Relaxed surfaces of Nb2AlB6 (P6/mmm)

Miller indices refer to the conventional cell with roughly a = 3.0 Å, c = 10.3 Å. A slab's termination, or an adsorbate's site, needn't be the most stable one. Unless it was free, the lattice is the bulk crystal's, which may come from another functional.

A (10-13) slab (4 Al, 24 B and 8 Nb atoms), relaxed in RPBE:
36
Lattice="3.0539 0 0 1.527 12.9941 0 0 0 21.8453" pbc="T T F"
B 3.054 5.268 7.416
B 1.527 0.881 7.559
B 1.527 9.636 7.677
Nb 3.054 2.738 7.828
B 1.527 4.632 7.817
Nb 1.527 7.04 7.838
Al 3.054 11.341 7.778
B 3.054 0.304 8.099
B 3.055 8.986 8.075
B 1.527 3.568 9.466
B 1.526 12.257 9.548
B 3.054 7.889 9.55
Nb 3.055 5.412 9.837
Nb 1.527 1.182 9.942
Al 1.526 9.762 9.925
B 3.054 3.009 10.179
B 1.527 7.317 10.218
B 3.053 11.683 10.21
B 1.528 6.231 11.636
B 3.054 10.596 11.627
B 3.054 1.911 11.666
Nb 1.527 3.738 11.903
Al 3.055 8.152 11.92
Nb 1.526 12.501 12.008
B 3.054 5.657 12.297
B 1.527 10.025 12.295
B 1.527 1.351 12.379
B 3.054 4.615 13.746
B 1.526 8.928 13.77
B 1.527 0.288 14.029
Nb 3.054 2.181 14.017
Nb 3.054 10.873 14.007
Al 1.527 6.573 14.067
B 3.054 8.278 14.168
B 1.527 4.038 14.287
B 1.527 12.645 14.429

A (10-13) slab with CO added as an adsorbate (8 Al, 48 B, 1 C, 16 Nb and 1 O atoms), relaxed in RPBE with the first 36 atoms held:
74
Lattice="6.1079 0 0 1.527 12.9941 0 0 0 21.8453" pbc="T T F"
B 3.054 5.268 6.166
B 6.108 5.268 6.166
B 1.527 0.881 6.309
B 4.581 0.881 6.309
B 1.527 9.636 6.427
B 4.581 9.636 6.427
Al 3.054 11.341 6.528
Al 6.108 11.341 6.528
Nb 3.054 2.738 6.578
Nb 6.108 2.738 6.578
B 1.527 4.632 6.567
B 4.581 4.632 6.567
Nb 1.527 7.04 6.588
Nb 4.581 7.04 6.588
B 3.054 0.304 6.849
B 6.108 0.304 6.849
B 3.055 8.986 6.825
B 6.108 8.986 6.825
B 1.527 3.568 8.216
B 4.581 3.568 8.216
B 3.054 7.889 8.3
B 6.108 7.889 8.3
B 1.526 12.257 8.298
B 4.58 12.257 8.298
Nb 3.055 5.412 8.587
Nb 6.108 5.412 8.587
Nb 1.527 1.182 8.692
Nb 4.581 1.182 8.692
Al 1.526 9.762 8.675
Al 4.58 9.762 8.675
B 3.054 3.009 8.929
B 6.108 3.009 8.929
B 1.527 7.317 8.968
B 4.581 7.317 8.968
B 3.053 11.683 8.96
B 6.107 11.683 8.96
B 3.053 1.914 10.412
B 6.109 1.921 10.412
B 1.533 6.239 10.399
B 4.574 6.237 10.4
B 3.05 10.597 10.37
B 6.1 10.58 10.359
Nb 4.582 3.752 10.644
Nb 1.538 3.763 10.657
Al 6.105 8.109 10.682
Al 3.035 8.093 10.801
Nb 1.526 12.509 10.753
Nb 4.577 12.505 10.751
B 6.112 5.659 11.047
B 1.518 10.013 11.021
B 4.572 10 11.039
B 1.527 1.356 11.114
B 4.58 1.351 11.114
B 3.059 5.706 11.12
B 1.497 8.953 12.442
B 3.053 4.57 12.486
B 6.103 4.603 12.543
B 4.58 8.944 12.511
Nb 6.104 10.864 12.733
B 1.525 0.289 12.795
B 4.577 0.278 12.765
Nb 3.056 2.15 12.755
Nb 6.109 2.148 12.754
Nb 3.049 10.899 12.752
Al 4.729 6.442 12.949
B 6.099 8.292 12.925
B 1.528 3.966 13.031
B 4.576 3.967 13.023
Al 1.332 6.459 13.073
B 3.017 8.449 13.078
B 1.523 12.649 13.172
B 4.578 12.647 13.173
C 2.898 7.252 14.063
O 3.922 6.652 14.626

A (10-13) slab with CO added as an adsorbate (8 Al, 48 B, 1 C, 16 Nb and 1 O atoms), relaxed in RPBE with the first 36 atoms held:
74
Lattice="6.1079 0 0 1.527 12.9941 0 0 0 21.8453" pbc="T T F"
B 3.054 5.268 6.166
B 6.108 5.268 6.166
B 1.527 0.881 6.309
B 4.581 0.881 6.309
B 1.527 9.636 6.427
B 4.581 9.636 6.427
Al 3.054 11.341 6.528
Al 6.108 11.341 6.528
Nb 3.054 2.738 6.578
Nb 6.108 2.738 6.578
B 1.527 4.632 6.567
B 4.581 4.632 6.567
Nb 1.527 7.04 6.588
Nb 4.581 7.04 6.588
B 3.054 0.304 6.849
B 6.108 0.304 6.849
B 3.055 8.986 6.825
B 6.108 8.986 6.825
B 1.527 3.568 8.216
B 4.581 3.568 8.216
B 3.054 7.889 8.3
B 6.108 7.889 8.3
B 1.526 12.257 8.298
B 4.58 12.257 8.298
Nb 3.055 5.412 8.587
Nb 6.108 5.412 8.587
Nb 1.527 1.182 8.692
Nb 4.581 1.182 8.692
Al 1.526 9.762 8.675
Al 4.58 9.762 8.675
B 3.054 3.009 8.929
B 6.108 3.009 8.929
B 1.527 7.317 8.968
B 4.581 7.317 8.968
B 3.053 11.683 8.96
B 6.107 11.683 8.96
B 3.054 1.916 10.416
B 6.108 1.919 10.414
B 1.535 6.25 10.385
B 4.572 6.25 10.385
B 3.055 10.607 10.374
B 6.108 10.566 10.38
Nb 1.535 3.75 10.657
Nb 4.573 3.753 10.66
Al 6.105 8.15 10.685
Al 3.054 8.163 10.69
Nb 1.531 12.509 10.765
Nb 4.579 12.505 10.762
B 6.109 5.66 11.021
B 1.529 1.365 11.125
B 4.581 1.363 11.127
B 3.053 5.69 11.062
B 1.543 10.004 11.053
B 4.567 10.002 11.052
B 6.109 4.601 12.48
B 3.054 4.662 12.528
B 1.508 8.937 12.486
B 4.605 8.938 12.487
B 1.529 0.318 12.801
B 4.582 0.308 12.758
Nb 3.057 2.205 12.768
Nb 6.108 2.185 12.763
Al 1.403 6.481 12.751
Al 4.706 6.482 12.757
Nb 3.055 10.94 12.777
Nb 6.11 10.886 12.76
B 6.11 8.26 12.938
B 1.525 4.046 13.043
B 4.583 4.051 13.044
B 3.056 8.429 13.157
B 1.525 12.678 13.189
B 4.586 12.677 13.185
C 3.058 8.27 14.629
O 3.058 8.135 15.787

A (10-13) slab with CO added as an adsorbate (8 Al, 48 B, 1 C, 16 Nb and 1 O atoms), relaxed in RPBE with the first 36 atoms held:
74
Lattice="6.1079 0 0 1.527 12.9941 0 0 0 21.8453" pbc="T T F"
B 3.054 5.268 6.166
B 6.108 5.268 6.166
B 1.527 0.881 6.309
B 4.581 0.881 6.309
B 1.527 9.636 6.427
B 4.581 9.636 6.427
Al 3.054 11.341 6.528
Al 6.108 11.341 6.528
Nb 3.054 2.738 6.578
Nb 6.108 2.738 6.578
B 1.527 4.632 6.567
B 4.581 4.632 6.567
Nb 1.527 7.04 6.588
Nb 4.581 7.04 6.588
B 3.054 0.304 6.849
B 6.108 0.304 6.849
B 3.055 8.986 6.825
B 6.108 8.986 6.825
B 1.527 3.568 8.216
B 4.581 3.568 8.216
B 3.054 7.889 8.3
B 6.108 7.889 8.3
B 1.526 12.257 8.298
B 4.58 12.257 8.298
Nb 3.055 5.412 8.587
Nb 6.108 5.412 8.587
Nb 1.527 1.182 8.692
Nb 4.581 1.182 8.692
Al 1.526 9.762 8.675
Al 4.58 9.762 8.675
B 3.054 3.009 8.929
B 6.108 3.009 8.929
B 1.527 7.317 8.968
B 4.581 7.317 8.968
B 3.053 11.683 8.96
B 6.107 11.683 8.96
B 3.059 1.905 10.416
B 6.11 1.907 10.429
B 1.53 6.225 10.38
B 4.579 6.221 10.364
B 3.057 10.586 10.364
B 6.109 10.586 10.365
Nb 4.584 3.714 10.642
Nb 1.535 3.73 10.693
Al 3.047 8.149 10.663
Al 6.113 8.152 10.663
Nb 1.528 12.497 10.758
Nb 4.583 12.5 10.756
B 3.059 5.659 11.048
B 6.106 5.666 11.032
B 1.53 10.021 11.037
B 4.584 10.02 11.042
B 4.577 1.344 11.131
B 1.53 1.358 11.153
B 3.072 4.611 12.479
B 6.089 4.633 12.455
B 1.53 8.917 12.499
B 4.583 8.913 12.511
B 1.531 0.244 12.746
Nb 3.06 10.852 12.745
B 4.591 0.278 12.812
Nb 3.065 2.142 12.846
Nb 6.129 2.152 12.836
Al 4.585 6.558 12.778
Nb 6.115 10.859 12.753
Al 1.518 6.595 12.859
B 3.056 8.263 12.91
B 6.109 8.268 12.91
B 4.589 4.047 13.022
B 1.51 4.169 13.151
B 1.537 12.62 13.191
B 4.584 12.621 13.175
C 1.46 3.009 14.28
O 2.443 2.569 14.965
